Relaxed surfaces of Fe3Pt (P4/mmm)

Miller indices refer to the conventional cell with roughly a = 2.8 Å, c = 13.2 Å. A slab's termination, or an adsorbate's site, needn't be the most stable one. Unless it was free, the lattice is the bulk crystal's, which may come from another functional.

A (104) slab (24 Fe and 8 Pt atoms, net moment 71.4 μB), relaxed in RPBE:
32
Lattice="2.8307 0 0 0 17.4525 0 0 0 21.0919" pbc="T T F"
Fe 0 7.641 6.971
Fe 1.415 5.512 7.088
Fe 0 3.385 7.243
Pt 1.415 9.919 7.347
Fe 1.415 1.294 7.402
Fe 0 12.14 7.5
Fe 0 16.657 7.493
Pt 1.415 14.435 7.613
Fe 0 5.548 9.09
Pt 1.415 7.772 9.186
Fe 1.415 3.48 9.262
Fe 0 1.422 9.434
Fe 0 10.089 9.601
Fe 1.415 16.814 9.576
Pt 1.415 12.442 9.77
Fe 0 14.739 9.754
Fe 0 3.638 11.338
Pt 1.415 5.934 11.322
Fe 1.415 1.563 11.516
Fe 0 8.288 11.491
Fe 0 16.955 11.658
Fe 1.415 14.896 11.829
Pt 1.415 10.604 11.906
Fe 0 12.828 12.002
Pt 1.415 3.941 13.479
Fe 0 1.719 13.599
Fe 0 6.237 13.592
Pt 1.415 8.457 13.745
Fe 1.415 17.082 13.69
Fe 0 14.992 13.848
Fe 1.415 12.864 14.004
Fe 0 10.735 14.121

A (104) slab with H added as an adsorbate (72 Fe, 1 H and 24 Pt atoms, net moment 214.7 μB), relaxed in RPBE with the first 48 atoms held:
97
Lattice="8.4922 0 0 0 17.4525 0 0 0 21.0919" pbc="T T F"
Fe 0 7.641 5.721
Fe 2.831 7.641 5.721
Fe 5.661 7.641 5.721
Fe 1.415 5.512 5.838
Fe 4.246 5.512 5.838
Fe 7.077 5.512 5.838
Fe 0 3.385 5.993
Fe 2.831 3.385 5.993
Fe 5.661 3.385 5.993
Pt 1.415 9.919 6.097
Pt 4.246 9.919 6.097
Pt 7.077 9.919 6.097
Fe 1.415 1.294 6.152
Fe 4.246 1.294 6.152
Fe 7.077 1.294 6.152
Fe 0 12.14 6.25
Fe 2.831 12.14 6.25
Fe 5.661 12.14 6.25
Fe 0 16.657 6.243
Fe 2.831 16.657 6.243
Fe 5.661 16.657 6.243
Pt 1.415 14.435 6.363
Pt 4.246 14.435 6.363
Pt 7.077 14.435 6.363
Fe 0 5.548 7.84
Fe 2.831 5.548 7.84
Fe 5.661 5.548 7.84
Pt 1.415 7.772 7.936
Pt 4.246 7.772 7.936
Pt 7.077 7.772 7.936
Fe 1.415 3.48 8.012
Fe 4.246 3.48 8.012
Fe 7.077 3.48 8.012
Fe 0 1.422 8.184
Fe 2.831 1.422 8.184
Fe 5.661 1.422 8.184
Fe 1.415 16.814 8.326
Fe 4.246 16.814 8.326
Fe 7.077 16.814 8.326
Fe 0 10.089 8.351
Fe 2.831 10.089 8.351
Fe 5.661 10.089 8.351
Pt 1.415 12.442 8.52
Pt 4.246 12.442 8.52
Pt 7.077 12.442 8.52
Fe 0 14.739 8.504
Fe 2.831 14.739 8.504
Fe 5.661 14.739 8.504
Fe 0 3.636 10.083
Fe 2.831 3.634 10.084
Fe 5.661 3.634 10.084
Pt 1.416 5.931 10.071
Pt 4.246 5.928 10.07
Pt 7.077 5.931 10.071
Fe 0 8.283 10.238
Fe 2.831 8.283 10.238
Fe 5.661 8.283 10.238
Fe 1.416 1.557 10.27
Fe 4.246 1.554 10.266
Fe 7.076 1.557 10.27
Fe 0 16.949 10.4
Fe 2.826 16.951 10.417
Fe 5.666 16.951 10.417
Fe 1.415 14.888 10.576
Fe 4.246 14.892 10.578
Fe 7.077 14.888 10.576
Pt 1.415 10.599 10.655
Pt 4.246 10.6 10.656
Pt 7.077 10.599 10.655
Fe 0 12.821 10.753
Fe 2.83 12.821 10.753
Fe 5.662 12.821 10.753
Pt 1.418 3.935 12.222
Pt 4.246 3.932 12.224
Pt 7.074 3.935 12.222
Fe 0 1.729 12.34
Fe 2.831 1.707 12.348
Fe 5.661 1.707 12.348
Fe 0 6.23 12.339
Fe 2.834 6.23 12.339
Fe 5.659 6.23 12.339
Fe 4.246 17.078 12.444
Pt 1.415 8.451 12.493
Pt 4.246 8.452 12.492
Pt 7.077 8.451 12.493
Fe 1.409 17.07 12.46
Fe 7.083 17.07 12.46
Fe 0 14.989 12.594
Fe 2.836 14.982 12.598
Fe 5.656 14.982 12.598
Fe 1.411 12.86 12.755
Fe 4.246 12.858 12.751
Fe 7.081 12.86 12.755
Fe 0 10.723 12.873
Fe 2.831 10.721 12.871
Fe 5.662 10.721 12.871
H 0 16.54 13.472

A (104) slab with H added as an adsorbate (72 Fe, 1 H and 24 Pt atoms, net moment 214.7 μB), relaxed in RPBE with the first 48 atoms held:
97
Lattice="8.4922 0 0 0 17.4525 0 0 0 21.0919" pbc="T T F"
Fe 0 7.641 5.721
Fe 2.831 7.641 5.721
Fe 5.661 7.641 5.721
Fe 1.415 5.512 5.838
Fe 4.246 5.512 5.838
Fe 7.077 5.512 5.838
Fe 0 3.385 5.993
Fe 2.831 3.385 5.993
Fe 5.661 3.385 5.993
Pt 1.415 9.919 6.097
Pt 4.246 9.919 6.097
Pt 7.077 9.919 6.097
Fe 1.415 1.294 6.152
Fe 4.246 1.294 6.152
Fe 7.077 1.294 6.152
Fe 0 12.14 6.25
Fe 2.831 12.14 6.25
Fe 5.661 12.14 6.25
Fe 0 16.657 6.243
Fe 2.831 16.657 6.243
Fe 5.661 16.657 6.243
Pt 1.415 14.435 6.363
Pt 4.246 14.435 6.363
Pt 7.077 14.435 6.363
Fe 0 5.548 7.84
Fe 2.831 5.548 7.84
Fe 5.661 5.548 7.84
Pt 1.415 7.772 7.936
Pt 4.246 7.772 7.936
Pt 7.077 7.772 7.936
Fe 1.415 3.48 8.012
Fe 4.246 3.48 8.012
Fe 7.077 3.48 8.012
Fe 0 1.422 8.184
Fe 2.831 1.422 8.184
Fe 5.661 1.422 8.184
Fe 1.415 16.814 8.326
Fe 4.246 16.814 8.326
Fe 7.077 16.814 8.326
Fe 0 10.089 8.351
Fe 2.831 10.089 8.351
Fe 5.661 10.089 8.351
Pt 1.415 12.442 8.52
Pt 4.246 12.442 8.52
Pt 7.077 12.442 8.52
Fe 0 14.739 8.504
Fe 2.831 14.739 8.504
Fe 5.661 14.739 8.504
Fe 0 3.636 10.085
Fe 2.83 3.636 10.085
Fe 5.661 3.635 10.083
Pt 1.415 5.929 10.067
Pt 4.247 5.93 10.07
Pt 7.076 5.93 10.07
Fe 2.839 8.283 10.236
Fe 5.661 8.289 10.244
Fe 8.484 8.283 10.236
Fe 1.415 1.558 10.265
Fe 4.246 1.558 10.265
Fe 7.077 1.558 10.265
Fe 0 16.951 10.408
Fe 2.831 16.951 10.408
Fe 5.661 16.95 10.407
Pt 1.415 10.589 10.63
Fe 1.415 14.888 10.583
Fe 4.246 14.892 10.581
Fe 7.077 14.892 10.581
Pt 4.237 10.607 10.67
Pt 7.086 10.607 10.67
Fe 0.006 12.829 10.744
Fe 2.825 12.829 10.744
Fe 5.661 12.817 10.745
Pt 1.415 3.938 12.225
Pt 4.247 3.937 12.223
Pt 7.076 3.937 12.223
Fe 0 1.716 12.344
Fe 2.83 1.716 12.344
Fe 5.661 1.715 12.342
Fe 2.839 6.235 12.335
Fe 5.661 6.243 12.336
Fe 8.484 6.235 12.335
Fe 1.415 17.078 12.44
Fe 4.246 17.079 12.439
Fe 7.077 17.079 12.439
Pt 1.415 8.437 12.474
Pt 4.241 8.464 12.499
Pt 7.082 8.464 12.499
Fe 0.003 14.986 12.597
Fe 2.828 14.986 12.597
Fe 5.661 14.993 12.6
Fe 1.415 12.839 12.768
Fe 4.254 12.873 12.754
Fe 7.069 12.873 12.754
Fe 0.009 10.744 12.898
Fe 2.822 10.744 12.898
Fe 5.661 10.731 12.869
H 1.415 11.435 13.868

A (104) slab with N added as an adsorbate (72 Fe, 1 N and 24 Pt atoms, net moment 212.9 μB), relaxed in RPBE with the first 48 atoms held:
97
Lattice="8.4922 0 0 0 17.4525 0 0 0 21.0919" pbc="T T F"
Fe 0 7.641 5.721
Fe 2.831 7.641 5.721
Fe 5.661 7.641 5.721
Fe 1.415 5.512 5.838
Fe 4.246 5.512 5.838
Fe 7.077 5.512 5.838
Fe 0 3.385 5.993
Fe 2.831 3.385 5.993
Fe 5.661 3.385 5.993
Pt 1.415 9.919 6.097
Pt 4.246 9.919 6.097
Pt 7.077 9.919 6.097
Fe 1.415 1.294 6.152
Fe 4.246 1.294 6.152
Fe 7.077 1.294 6.152
Fe 0 12.14 6.25
Fe 2.831 12.14 6.25
Fe 5.661 12.14 6.25
Fe 0 16.657 6.243
Fe 2.831 16.657 6.243
Fe 5.661 16.657 6.243
Pt 1.415 14.435 6.363
Pt 4.246 14.435 6.363
Pt 7.077 14.435 6.363
Fe 0 5.548 7.84
Fe 2.831 5.548 7.84
Fe 5.661 5.548 7.84
Pt 1.415 7.772 7.936
Pt 4.246 7.772 7.936
Pt 7.077 7.772 7.936
Fe 1.415 3.48 8.012
Fe 4.246 3.48 8.012
Fe 7.077 3.48 8.012
Fe 0 1.422 8.184
Fe 2.831 1.422 8.184
Fe 5.661 1.422 8.184
Fe 1.415 16.814 8.326
Fe 4.246 16.814 8.326
Fe 7.077 16.814 8.326
Fe 0 10.089 8.351
Fe 2.831 10.089 8.351
Fe 5.661 10.089 8.351
Pt 1.415 12.442 8.52
Pt 4.246 12.442 8.52
Pt 7.077 12.442 8.52
Fe 0 14.739 8.504
Fe 2.831 14.739 8.504
Fe 5.661 14.739 8.504
Fe 0 3.637 10.085
Fe 2.83 3.637 10.084
Fe 5.662 3.637 10.084
Pt 1.415 5.93 10.069
Pt 4.246 5.933 10.069
Pt 7.077 5.93 10.069
Fe 0 8.282 10.242
Fe 2.824 8.285 10.24
Fe 5.668 8.285 10.24
Fe 1.415 1.558 10.267
Fe 4.246 1.56 10.264
Fe 7.077 1.558 10.267
Fe 0 16.951 10.407
Fe 2.832 16.95 10.411
Fe 5.66 16.95 10.411
Pt 4.246 10.607 10.638
Fe 1.418 14.892 10.584
Fe 4.246 14.892 10.584
Fe 7.074 14.892 10.584
Pt 1.401 10.601 10.657
Pt 7.091 10.601 10.657
Fe 0 12.844 10.725
Fe 2.824 12.827 10.758
Fe 5.668 12.827 10.758
Pt 1.416 3.937 12.225
Pt 4.246 3.936 12.223
Pt 7.076 3.937 12.225
Fe 0 1.716 12.348
Fe 2.834 1.715 12.347
Fe 5.658 1.715 12.347
Fe 0 6.24 12.339
Fe 2.833 6.237 12.337
Fe 5.659 6.237 12.337
Fe 1.419 17.083 12.441
Fe 4.246 17.075 12.44
Fe 7.074 17.083 12.441
Pt 1.411 8.457 12.497
Pt 4.246 8.458 12.483
Pt 7.081 8.457 12.497
Fe 0 15.023 12.594
Fe 2.825 14.974 12.612
Fe 5.667 14.974 12.612
Fe 4.246 12.865 12.727
Fe 2.838 10.73 12.836
Fe 5.654 10.73 12.836
Fe 1.395 12.851 12.79
Fe 7.098 12.851 12.79
Fe 0 10.714 12.95
N 0 12.329 13.812

A (104) slab with N added as an adsorbate (72 Fe, 1 N and 24 Pt atoms, net moment 212.6 μB), relaxed in RPBE with the first 48 atoms held:
97
Lattice="8.4922 0 0 0 17.4525 0 0 0 21.0919" pbc="T T F"
Fe 0 7.641 5.721
Fe 2.831 7.641 5.721
Fe 5.661 7.641 5.721
Fe 1.415 5.512 5.838
Fe 4.246 5.512 5.838
Fe 7.077 5.512 5.838
Fe 0 3.385 5.993
Fe 2.831 3.385 5.993
Fe 5.661 3.385 5.993
Pt 1.415 9.919 6.097
Pt 4.246 9.919 6.097
Pt 7.077 9.919 6.097
Fe 1.415 1.294 6.152
Fe 4.246 1.294 6.152
Fe 7.077 1.294 6.152
Fe 0 12.14 6.25
Fe 2.831 12.14 6.25
Fe 5.661 12.14 6.25
Fe 0 16.657 6.243
Fe 2.831 16.657 6.243
Fe 5.661 16.657 6.243
Pt 1.415 14.435 6.363
Pt 4.246 14.435 6.363
Pt 7.077 14.435 6.363
Fe 0 5.548 7.84
Fe 2.831 5.548 7.84
Fe 5.661 5.548 7.84
Pt 1.415 7.772 7.936
Pt 4.246 7.772 7.936
Pt 7.077 7.772 7.936
Fe 1.415 3.48 8.012
Fe 4.246 3.48 8.012
Fe 7.077 3.48 8.012
Fe 0 1.422 8.184
Fe 2.831 1.422 8.184
Fe 5.661 1.422 8.184
Fe 1.415 16.814 8.326
Fe 4.246 16.814 8.326
Fe 7.077 16.814 8.326
Fe 0 10.089 8.351
Fe 2.831 10.089 8.351
Fe 5.661 10.089 8.351
Pt 1.415 12.442 8.52
Pt 4.246 12.442 8.52
Pt 7.077 12.442 8.52
Fe 0 14.739 8.504
Fe 2.831 14.739 8.504
Fe 5.661 14.739 8.504
Fe 0.001 3.636 10.086
Fe 2.83 3.636 10.086
Fe 5.661 3.632 10.085
Pt 1.415 5.927 10.065
Pt 4.248 5.924 10.064
Pt 7.075 5.924 10.064
Fe 2.85 8.271 10.235
Fe 8.473 8.271 10.235
Fe 1.415 1.563 10.266
Fe 4.245 1.562 10.265
Fe 7.078 1.562 10.265
Fe 5.661 8.279 10.251
Fe -0.001 16.958 10.407
Fe 2.832 16.958 10.407
Fe 5.661 16.956 10.406
Pt 1.415 10.553 10.614
Fe 1.415 14.904 10.576
Fe 4.244 14.895 10.575
Fe 7.079 14.895 10.575
Pt 4.236 10.601 10.663
Pt 7.087 10.601 10.663
Fe 5.661 12.814 10.748
Fe 0.017 12.814 10.773
Fe 2.813 12.814 10.773
Pt 4.248 3.944 12.224
Pt 7.075 3.944 12.224
Pt 1.415 3.953 12.226
Fe 0.002 1.732 12.349
Fe 2.828 1.732 12.349
Fe 5.661 1.728 12.346
Fe 2.851 6.245 12.328
Fe 5.661 6.247 12.333
Fe 8.472 6.245 12.328
Fe 1.415 17.096 12.439
Fe 4.246 17.101 12.436
Fe 7.077 17.101 12.436
Pt 1.415 8.424 12.467
Pt 4.244 8.478 12.5
Pt 7.079 8.478 12.5
Fe 2.835 15.015 12.593
Fe 5.661 15.022 12.588
Fe 8.488 15.015 12.593
Fe 4.28 12.899 12.74
Fe 7.043 12.899 12.74
Fe 1.415 12.996 12.752
Fe 5.661 10.732 12.855
Fe 0.006 10.753 12.906
Fe 2.825 10.753 12.906
N 1.415 11.55 13.77

A (104) slab (72 Fe and 24 Pt atoms, net moment 215 μB), relaxed in RPBE with the first 48 atoms held:
96
Lattice="8.4922 0 0 0 17.4525 0 0 0 21.0919" pbc="T T F"
Fe 0 7.641 5.721
Fe 2.831 7.641 5.721
Fe 5.661 7.641 5.721
Fe 1.415 5.512 5.838
Fe 4.246 5.512 5.838
Fe 7.077 5.512 5.838
Fe 0 3.385 5.993
Fe 2.831 3.385 5.993
Fe 5.661 3.385 5.993
Pt 1.415 9.919 6.097
Pt 4.246 9.919 6.097
Pt 7.077 9.919 6.097
Fe 1.415 1.294 6.152
Fe 4.246 1.294 6.152
Fe 7.077 1.294 6.152
Fe 0 12.14 6.25
Fe 2.831 12.14 6.25
Fe 5.661 12.14 6.25
Fe 0 16.657 6.243
Fe 2.831 16.657 6.243
Fe 5.661 16.657 6.243
Pt 1.415 14.435 6.363
Pt 4.246 14.435 6.363
Pt 7.077 14.435 6.363
Fe 0 5.548 7.84
Fe 2.831 5.548 7.84
Fe 5.661 5.548 7.84
Pt 1.415 7.772 7.936
Pt 4.246 7.772 7.936
Pt 7.077 7.772 7.936
Fe 1.415 3.48 8.012
Fe 4.246 3.48 8.012
Fe 7.077 3.48 8.012
Fe 0 1.422 8.184
Fe 2.831 1.422 8.184
Fe 5.661 1.422 8.184
Fe 1.415 16.814 8.326
Fe 4.246 16.814 8.326
Fe 7.077 16.814 8.326
Fe 0 10.089 8.351
Fe 2.831 10.089 8.351
Fe 5.661 10.089 8.351
Pt 1.415 12.442 8.52
Pt 4.246 12.442 8.52
Pt 7.077 12.442 8.52
Fe 0 14.739 8.504
Fe 2.831 14.739 8.504
Fe 5.661 14.739 8.504
Fe 0 3.636 10.085
Fe 2.831 3.636 10.085
Fe 5.662 3.636 10.085
Pt 1.415 5.93 10.071
Pt 4.246 5.93 10.071
Pt 7.077 5.93 10.071
Fe 0 8.284 10.237
Fe 2.832 8.284 10.238
Fe 5.661 8.284 10.238
Fe 1.415 1.558 10.266
Fe 4.246 1.559 10.266
Fe 7.077 1.558 10.266
Fe 0 16.95 10.408
Fe 2.831 16.95 10.408
Fe 5.661 16.95 10.408
Fe 1.416 14.891 10.58
Fe 4.246 14.891 10.58
Fe 7.077 14.891 10.58
Pt 1.415 10.6 10.656
Pt 4.246 10.6 10.655
Pt 7.078 10.6 10.656
Fe 0 12.822 10.75
Fe 2.83 12.822 10.75
Fe 5.662 12.822 10.75
Pt 1.415 3.934 12.225
Pt 4.246 3.934 12.225
Pt 7.077 3.934 12.225
Fe 0 1.713 12.347
Fe 2.831 1.714 12.347
Fe 5.661 1.714 12.347
Fe 0 6.233 12.339
Fe 2.833 6.233 12.339
Fe 5.659 6.233 12.339
Fe 1.416 17.077 12.44
Fe 4.246 17.076 12.44
Fe 7.076 17.077 12.44
Pt 1.416 8.453 12.492
Pt 4.246 8.455 12.494
Pt 7.077 8.453 12.492
Fe 0 14.988 12.598
Fe 2.831 14.985 12.6
Fe 5.661 14.985 12.6
Fe 1.413 12.859 12.754
Fe 4.246 12.858 12.752
Fe 7.079 12.859 12.754
Fe 0 10.723 12.874
Fe 2.831 10.726 12.871
Fe 5.661 10.726 12.871
